Relaxed structures from a DFT study of the aqueous cleavage of the Si-O bond of Si(OH)F2-OSi(OH)3 (a cluster model of SiO2) by F⁻; 3 further explicit waters

They can include metastable forms and fragments. Learned potentials proposed many of the starting structures.

The reactants' complex (3 F, 10 H, 8 O and 2 Si atoms, charge -1, singlet), relaxed in B3LYP-D4 in a continuum of water:
23
pbc="F F F"
O -0.622 -0.848 1.733
Si 0.208 -1.729 0.649
O -0.514 -1.908 -0.79
O 0.393 -3.251 1.212
O 1.681 -1.016 0.455
Si 2.833 -0.452 -0.503
O 2.624 1.029 -1.041
F 3.045 -1.479 -1.72
F 4.223 -0.529 0.29
F 0.417 2.064 -1.058
O -0.826 1.765 1.183
O -3.253 1.141 -0.002
O -1.374 0.314 -1.926
H -0.676 0.137 1.596
H -0.848 -1.081 -1.256
H 0.823 -3.382 2.07
H 1.685 1.479 -1.052
H -0.295 1.955 0.356
H -0.594 2.447 1.83
H -3.627 0.384 0.474
H -2.48 1.422 0.541
H -0.683 0.982 -1.683
H -2.139 0.558 -1.356

The products' complex (3 F, 10 H, 8 O and 2 Si atoms, charge -1, singlet), relaxed in B3LYP-D4 in a continuum of water:
23
pbc="F F F"
O -1.049 -0.612 -2.612
Si 0.543 -0.409 -2.31
O 1.222 -0.472 -3.805
O 1.195 -1.618 -1.423
O 0.856 1.037 -1.614
Si 0.387 -0.728 2.325
O -0.235 0.827 2.366
F -0.828 -1.166 1.217
F -0.211 -1.823 3.388
F 1.604 -0.316 3.451
O -2.628 -0.013 -0.505
O 1.531 -1.23 1.212
O -0.95 2.117 0.081
H -1.686 -0.422 -1.871
H 2.174 -0.639 -3.862
H 1.307 -1.475 -0.448
H 0.242 1.421 2.964
H 0.191 1.464 -1.015
H -2.147 -0.531 0.17
H -0.997 3.077 0.207
H 2.451 -1.11 1.49
H -0.701 1.731 0.959
H -2.271 0.89 -0.363

An intermediate (3 F, 10 H, 8 O and 2 Si atoms, charge -1, singlet), relaxed in B3LYP-D4 in a continuum of water:
23
pbc="F F F"
O 1.04 -1.435 -1.059
Si 1.52 0.013 -0.462
O 1.884 1.081 -1.647
O 2.896 -0.209 0.385
O 0.351 0.631 0.481
Si -1.141 0.529 1.154
O -2.217 -0.678 0.725
F -1.524 1.686 2.245
F -0.56 -0.442 2.466
F -1.837 1.508 -0.075
O -1.567 -1.558 -1.839
O -0.556 2.014 -2.46
O 2.101 -1.026 2.862
H 0.118 -1.502 -1.417
H 1.079 1.476 -2.068
H 2.747 -0.529 1.311
H -2.155 -1.471 1.278
H -1.951 -1.238 -0.991
H 1.149 -0.798 2.8
H -1.07 1.838 -1.643
H -0.967 1.456 -3.138
H 2.445 -0.474 3.581
H -1.784 -0.871 -2.489

An intermediate (3 F, 10 H, 8 O and 2 Si atoms, charge -1, singlet), relaxed in B3LYP-D4 in a continuum of water:
23
pbc="F F F"
O -1.652 1.704 -1.051
Si -1.979 0.219 -0.442
O -2.413 -0.833 -1.641
O -3.303 0.514 0.496
O -0.746 -0.39 0.384
Si 0.45 -1.63 0.252
O 1.515 -0.683 1.59
F 1.705 -2.786 0.237
F -0.463 -2.566 -0.856
F -0.221 -2.452 1.584
O 1.283 -0.717 -0.977
O 1.045 1.882 -1.196
O 1.46 1.947 1.49
H -0.692 1.886 -1.209
H -1.845 -1.629 -1.635
H -3.786 -0.255 0.832
H 1.284 -0.955 2.494
H 0.663 2.305 1.91
H 2.111 -1.131 -1.254
H 1.583 2.261 -1.907
H 1.458 0.325 1.57
H 1.33 2.094 0.52
H 1.214 0.89 -1.192

A reactant or product on its own (2 F, 4 H, 5 O and 2 Si atoms, singlet), relaxed in B3LYP-D4 in a continuum of water:
13
pbc="F F F"
O -1.873 1.685 -0.777
Si -0.954 0.345 -0.823
O -0.607 0.201 -2.406
O -1.655 -0.974 -0.166
O 0.406 0.544 0.062
Si 1.476 0.082 1.145
O 1.828 -1.475 0.961
F 0.938 0.383 2.619
F 2.775 0.997 1.005
H -2.226 1.993 0.071
H -0.064 -0.541 -2.711
H -2.493 -1.302 -0.526
H 2.45 -1.937 1.546
